Relaxed point defects in TaS2I2 (C2/m)

Each is one defect in a periodic cell, named by the atoms that it adds and removes. Nearby atoms may have rearranged, and its site needn't be the most stable one. Unless it was free, the lattice is the bulk crystal's, which may come from another functional.

One interstitial H atom (HI20S20Ta10, charge +1), relaxed in HSE06:
51
Lattice="0 -11.6424 0 -9.4406 0 7.0153 -8.3407 -5.8212 -6.9158" pbc="T T T"
Ta -8.327 -15.943 -6.818
Ta -8.325 -7.335 -6.818
I -7.045 -13.961 -5.257
I -7.05 -9.323 -5.259
H -6.146 -5.817 -5.072
S -8.668 -5.82 -4.986
S -7.325 -11.639 -2.005
S -10.891 -5.817 -1.981
S -3.735 -5.821 -2.029
S -14.438 -11.637 -1.929
I -8.445 -15.13 -1.613
I -12.001 -13.968 -1.568
I -4.876 -13.968 -1.632
I -12.008 -9.305 -1.575
I -4.88 -9.311 -1.633
I -8.444 -8.148 -1.609
S -1.781 -11.642 -0.884
S -5.405 -5.821 -0.91
S -8.964 -11.641 -0.846
S -12.529 -5.815 -0.82
S -16.054 -11.639 -0.743
Ta -7.14 -13.054 0.014
Ta -7.142 -10.228 0.017
Ta -10.697 -7.228 0.039
Ta -3.604 -7.235 -0.002
Ta -10.695 -4.41 0.042
Ta -3.605 -4.411 0.002
Ta -14.213 -13.044 0.089
Ta -14.215 -10.233 0.09
S -15.741 -5.811 0.608
S -5.314 -11.642 0.876
S -8.868 -5.821 0.897
S -1.78 -5.822 0.88
S -12.386 -11.639 0.957
I -5.835 -8.153 1.633
I -5.841 -3.494 1.633
I -12.941 -15.13 1.709
I -9.382 -13.976 1.67
I -9.39 -9.309 1.665
I -2.308 -9.275 1.652
I -12.941 -8.152 1.708
I -2.305 -2.373 1.653
S -6.951 -11.642 2.037
S -3.428 -5.824 2.021
S -14.021 -11.639 2.121
S -10.501 -5.821 2.064
S -9.464 -11.636 5.161
I -7.249 -9.184 5.326
I -7.243 -2.443 5.331
I -10.74 -8.169 5.438
I -10.745 -3.468 5.437

One interstitial H atom (HI20S20Ta10, atomic moments summing to 0.7 μB), relaxed in HSE06:
51
Lattice="0 -11.6424 0 -9.4406 0 7.0153 -8.3407 -5.8212 -6.9158" pbc="T T T"
Ta -8.349 -16.082 -6.901
Ta -8.347 -7.255 -6.903
I -7.055 -14.073 -5.26
I -7.066 -9.272 -5.267
S -8.179 -5.849 -4.88
S -7.256 -11.666 -2.011
S -3.724 -5.844 -2
S -10.847 -5.844 -1.933
S -14.295 -11.665 -1.815
I -12.007 -14.137 -1.598
I -4.841 -9.321 -1.618
I -12.014 -9.193 -1.602
I -8.399 -8.17 -1.584
I -8.406 -3.514 -1.587
I -4.833 -2.362 -1.614
I -15.51 -15.142 -1.473
I -15.504 -8.186 -1.475
S -8.898 -11.666 -0.858
S -1.821 -11.667 -0.891
S -5.366 -5.845 -0.849
S -15.987 -11.67 -0.721
S -12.464 -5.846 -0.748
H -11.433 -11.67 -0.434
Ta -7.084 -13.078 0.02
Ta -7.086 -10.255 0.021
Ta -3.543 -7.257 0.02
Ta -3.545 -4.434 0.022
Ta -10.628 -7.253 0.083
Ta -10.631 -4.438 0.085
Ta -14.17 -13.114 0.198
Ta -14.175 -10.22 0.198
S -12.179 -11.664 0.698
S -5.26 -11.667 0.882
S -8.792 -5.845 0.937
S -1.724 -5.846 0.9
S -15.971 -5.848 0.997
I -2.266 -9.343 1.64
I -2.261 -2.354 1.642
I -9.335 -9.347 1.683
I -5.793 -8.186 1.657
I -5.801 -3.513 1.657
I -9.334 -2.345 1.681
I -12.874 -8.169 1.76
I -12.879 -3.528 1.758
S -6.896 -11.668 2.043
S -3.37 -5.847 2.046
S -14.402 -11.667 2.111
S -10.419 -5.846 2.111
S -9.601 -11.667 4.996
I -10.719 -8.166 5.4
I -10.725 -3.521 5.398

One interstitial H atom (HI20S20Ta10, charge -1), relaxed in HSE06:
51
Lattice="0 -11.6424 0 -9.4406 0 7.0153 -8.3407 -5.8212 -6.9158" pbc="T T T"
Ta -8.343 -16.082 -6.904
Ta -8.343 -7.253 -6.904
I -7.072 -14.086 -5.252
I -7.084 -9.262 -5.259
S -8.182 -5.848 -4.881
S -7.246 -11.666 -2.027
S -3.729 -5.844 -1.998
S -10.861 -5.844 -1.927
S -14.323 -11.667 -1.848
I -12.004 -14.145 -1.597
I -4.837 -9.313 -1.629
I -12.007 -9.183 -1.602
I -8.388 -8.157 -1.601
I -8.399 -3.522 -1.599
I -4.828 -2.366 -1.627
I -15.522 -15.142 -1.48
I -15.523 -8.188 -1.48
S -8.893 -11.669 -0.878
S -1.826 -11.666 -0.884
S -5.371 -5.846 -0.847
S -16.004 -11.67 -0.734
S -12.475 -5.847 -0.736
H -11.386 -11.667 -0.403
Ta -7.08 -13.08 0.005
Ta -7.087 -10.253 0.005
Ta -3.546 -7.257 0.021
Ta -3.55 -4.433 0.024
Ta -10.638 -7.256 0.086
Ta -10.644 -4.435 0.086
Ta -14.181 -13.034 0.208
Ta -14.187 -10.299 0.207
S -12.143 -11.665 0.725
S -5.256 -11.665 0.861
S -8.792 -5.842 0.919
S -1.729 -5.845 0.907
S -15.971 -5.848 0.998
I -2.283 -9.348 1.638
I -2.277 -2.347 1.644
I -9.326 -9.358 1.678
I -5.798 -8.188 1.651
I -5.81 -3.517 1.654
I -9.315 -2.344 1.67
I -12.839 -8.182 1.786
I -12.85 -3.516 1.782
S -6.889 -11.667 2.026
S -3.379 -5.848 2.049
S -10.408 -5.845 2.109
S -14.369 -11.667 2.171
S -9.613 -11.666 4.993
I -10.724 -8.161 5.408
I -10.732 -3.526 5.405
